Relaxed surfaces of CoAs (Pnma)

Miller indices refer to the conventional cell with roughly a = 5.2 Å, b = 3.5 Å, c = 5.8 Å. A slab's termination, or an adsorbate's site, needn't be the most stable one. Unless it was free, the lattice is the bulk crystal's, which may come from another functional.

A (011) slab with CO added as an adsorbate (As24CCo24O), relaxed in r2SCAN with the first 24 atoms held:
50
Lattice="5.2174 6.8028 0 -5.2174 6.8028 0 0 0 21.9692" pbc="T T F"
As -1.014 4.218 5.794
As -1.595 7.62 5.794
As 3.622 7.62 5.794
As -1.014 11.021 5.794
Co -0.042 2.241 6.825
Co -2.567 5.642 6.825
Co 2.65 5.642 6.825
Co -0.042 9.044 6.825
Co -0.073 6.208 6.963
Co -2.536 9.61 6.963
Co 2.681 9.61 6.963
Co -0.073 13.011 6.963
As 1.005 4.224 7.63
As -3.614 7.625 7.63
As 1.604 7.625 7.63
As 1.005 11.027 7.63
As -1.118 2.523 8.786
As -1.491 5.925 8.786
As 3.726 5.925 8.786
As -1.118 9.326 8.786
Co -0.007 0.646 9.652
Co -2.602 4.048 9.652
Co 2.615 4.048 9.652
Co -0.007 7.449 9.652
Co 0.011 4.403 9.82
Co -2.611 7.809 9.817
Co 2.595 7.823 9.829
Co 0.006 11.221 9.811
As 1.121 2.525 10.684
As -3.72 5.93 10.677
As 1.501 5.929 10.668
As 1.092 9.332 10.742
As -1.599 4.217 11.827
As -0.998 7.616 11.816
As 4.224 7.644 11.841
As -1.563 11.035 11.804
Co 0.085 5.645 12.493
Co 2.516 9.032 12.545
Co -2.653 9.057 12.496
Co 0.093 12.465 12.503
Co 0.054 2.815 12.65
Co -2.638 6.212 12.629
Co 2.611 6.193 12.611
Co -0.018 9.583 12.888
As 1.597 4.25 13.666
As 1.091 7.494 13.737
As -4.189 7.642 13.677
As 1.691 11.051 13.7
C -0.725 9.58 14.503
O -1.084 9.573 15.591

A (011) slab with CO added as an adsorbate (As24CCo24O), relaxed in r2SCAN with the first 24 atoms held:
50
Lattice="5.2174 6.8028 0 -5.2174 6.8028 0 0 0 21.9692" pbc="T T F"
As -1.014 4.218 5.794
As -1.595 7.62 5.794
As 3.622 7.62 5.794
As -1.014 11.021 5.794
Co -0.042 2.241 6.825
Co -2.567 5.642 6.825
Co 2.65 5.642 6.825
Co -0.042 9.044 6.825
Co -0.073 6.208 6.963
Co -2.536 9.61 6.963
Co 2.681 9.61 6.963
Co -0.073 13.011 6.963
As 1.005 4.224 7.63
As -3.614 7.625 7.63
As 1.604 7.625 7.63
As 1.005 11.027 7.63
As -1.118 2.523 8.786
As -1.491 5.925 8.786
As 3.726 5.925 8.786
As -1.118 9.326 8.786
Co -0.007 0.646 9.652
Co -2.602 4.048 9.652
Co 2.615 4.048 9.652
Co -0.007 7.449 9.652
Co 0.003 4.416 9.821
Co -2.618 7.818 9.822
Co 2.603 7.828 9.843
Co 0.012 11.205 9.825
As 1.103 2.525 10.716
As -3.721 5.932 10.67
As 1.495 5.931 10.696
As 1.111 9.337 10.698
As -1.578 4.259 11.782
As 4.194 7.59 11.78
As -0.991 7.651 11.857
As -1.613 11.005 11.852
Co 0.079 5.663 12.519
Co -2.73 9.029 12.538
Co 0.062 12.441 12.48
Co -2.633 6.212 12.619
Co 2.567 6.183 12.66
Co 2.678 9.09 12.696
Co 0.105 9.626 12.677
Co -0.061 2.753 12.817
As 1.58 4.216 13.721
As -4.181 7.535 13.715
As 1.014 7.621 13.714
As 1.562 11.142 13.712
C -1.341 2.522 14.215
O -1.423 2.48 15.375
